Relaxed crystal structures

Na3TaSe4 (P-421c), relaxed in r2SCAN+rVV10:
{"group": "P-42_1c", "cell": {"a": 7.325, "c": 7.589}, "sites": [["Na", "4d", 0, 0.5, 0.4259], ["Na", "2a", 0, 0, 0], ["Ta", "2b", 0, 0, 0.5], ["Se", "8e", 0.2832, 0.3387, 0.1795]]}

Li3TaSe4 (C2/c), relaxed in r2SCAN+rVV10:
{"group": "C2/c", "cell": {"a": 10.752, "b": 10.808, "c": 11.933, "beta": 115.24}, "sites": [["Li", "8f", 0.0735, 0.1355, 0.125], ["Li", "8f", 0.1864, 0.1353, 0.8732], ["Li", "8f", 0.1888, 0.367, 0.384], ["Ta", "8f", 0.0761, 0.3544, 0.6205], ["Se", "8f", 0.0591, 0.3842, 0.1116], ["Se", "8f", 0.0602, 0.13, 0.6198], ["Se", "8f", 0.1651, 0.384, 0.8597], ["Se", "8f", 0.1918, 0.1199, 0.3675]]}

Li3SiSe4 (P-1), relaxed in r2SCAN+rVV10:
{"group": "P-1", "cell": {"a": 7.358, "b": 7.065, "c": 7.31, "alpha": 95.34, "beta": 99.13, "gamma": 100.33}, "sites": [["Li", "2i", 0.6361, 0.1921, 0.4914], ["Li", "2i", 0.482, 0.6597, 0.1704], ["Li", "2i", 0.1564, 0.4368, 0.6176], ["Si", "2i", 0.2825, 0.2646, 0.2581], ["Se", "2i", 0.1645, 0.0421, 0.9988], ["Se", "2i", 0.5737, 0.3174, 0.1792], ["Se", "2i", 0.2811, 0.1368, 0.532], ["Se", "2i", 0.1561, 0.535, 0.2692]]}

Li3SbSe4 (Pna21), relaxed in r2SCAN+rVV10:
{"group": "Pna2_1", "cell": {"a": 14.007, "b": 6.633, "c": 8.474}, "sites": [["Li", "4a", 0.3217, 0.3543, 0.0072], ["Li", "4a", 0.32, 0.3664, 0.4513], ["Li", "4a", 0.0047, 0.5287, 0.005], ["Sb", "4a", 0.0793, 0.1227, 0.2291], ["Se", "4a", 0.1477, 0.2511, -0.0216], ["Se", "4a", 0.1502, 0.2399, 0.4818], ["Se", "4a", 0.919, 0.2926, 0.233], ["Se", "4a", 0.1073, 0.7527, 0.2275]]}

Li3NbSe4 (Pna21), relaxed in r2SCAN+rVV10:
{"group": "Pna2_1", "cell": {"a": 14.287, "b": 6.629, "c": 8.243}, "sites": [["Li", "4a", 0.3278, 0.3663, 0.0072], ["Li", "4a", 0.3271, 0.372, 0.462], ["Li", "4a", 0.0018, 0.5143, -0.004], ["Nb", "4a", 0.0842, 0.1443, 0.2352], ["Se", "4a", 0.1568, 0.2579, -0.0098], ["Se", "4a", 0.1575, 0.2535, 0.4812], ["Se", "4a", 0.9268, 0.2846, 0.2364], ["Se", "4a", 0.0876, 0.7831, 0.234]]}

Li3TaSe4 (I-42m), relaxed in r2SCAN+rVV10:
{"group": "I-42m", "cell": {"a": 5.894, "c": 11.374}, "sites": [["Li", "2a", 0, 0, 0], ["Li", "4d", 0, 0.5, 0.25], ["Ta", "2b", 0, 0, 0.5], ["Se", "8i", 0.2355, 0.2355, 0.379]]}

Li3TaSe4 (I-43m), relaxed in r2SCAN+rVV10:
{"group": "I-43m", "cell": {"a": 10.785}, "sites": [["Li", "24g", 0.3665, 0.3665, 0.1311], ["Ta", "8c", 0.1402, 0.1402, 0.1402], ["Se", "8c", 0.8868, 0.8868, 0.8868], ["Se", "24g", 0.1192, 0.1192, 0.3651]]}

Li3TaSe4 (I-43m), relaxed in HSEsol:
{"group": "I-43m", "cell": {"a": 10.699}, "sites": [["Li", "24g", 0.3648, 0.3648, 0.1312], ["Ta", "8c", 0.1403, 0.1403, 0.1403], ["Se", "8c", 0.8874, 0.8874, 0.8874], ["Se", "24g", 0.1183, 0.1183, 0.3652]]}

Na3NbSe4 (Fdd2), relaxed in r2SCAN+rVV10:
{"group": "Fdd2", "cell": {"a": 27.971, "b": 29.497, "c": 8.196}, "sites": [["Na", "8a", 0, 0, 0], ["Na", "8a", 0, 0, 0.4846], ["Na", "16b", 0.0022, 0.2458, 0.0182], ["Na", "16b", 0.025, 0.3772, 0.7308], ["Na", "16b", 0.0943, 0.1419, 0.3848], ["Na", "16b", 0.1112, 0.3434, 0.1719], ["Na", "16b", 0.1213, 0.473, 0.2235], ["Nb", "16b", 0.01, 0.1142, 0.8043], ["Nb", "16b", 0.1234, 0.0061, 0.2984], ["Se", "16b", 0.0008, 0.3436, 0.0583], ["Se", "16b", 0.0512, 0.1588, 0.0052], ["Se", "16b", 0.0559, 0.0482, 0.7432], ["Se", "16b", 0.0557, 0.054, 0.249], ["Se", "16b", 0.0661, 0.4081, 0.4182], ["Se", "16b", 0.0744, 0.2876, 0.7521], ["Se", "16b", 0.0824, 0.2485, 0.2976], ["Se", "16b", 0.0954, 0.4342, 0.8998]]}

Li3NbSe4 (Pna21), relaxed in HSEsol:
{"group": "Pna2_1", "cell": {"a": 14.202, "b": 6.598, "c": 8.234}, "sites": [["Li", "4a", 0.3302, 0.3678, 0.0072], ["Li", "4a", 0.3281, 0.376, 0.4628], ["Li", "4a", 0.0028, 0.5197, 0.0009], ["Nb", "4a", 0.0843, 0.1479, 0.2361], ["Se", "4a", 0.1572, 0.2625, -0.006], ["Se", "4a", 0.1575, 0.2554, 0.4804], ["Se", "4a", 0.9271, 0.2877, 0.2379], ["Se", "4a", 0.0866, 0.7884, 0.2339]]}
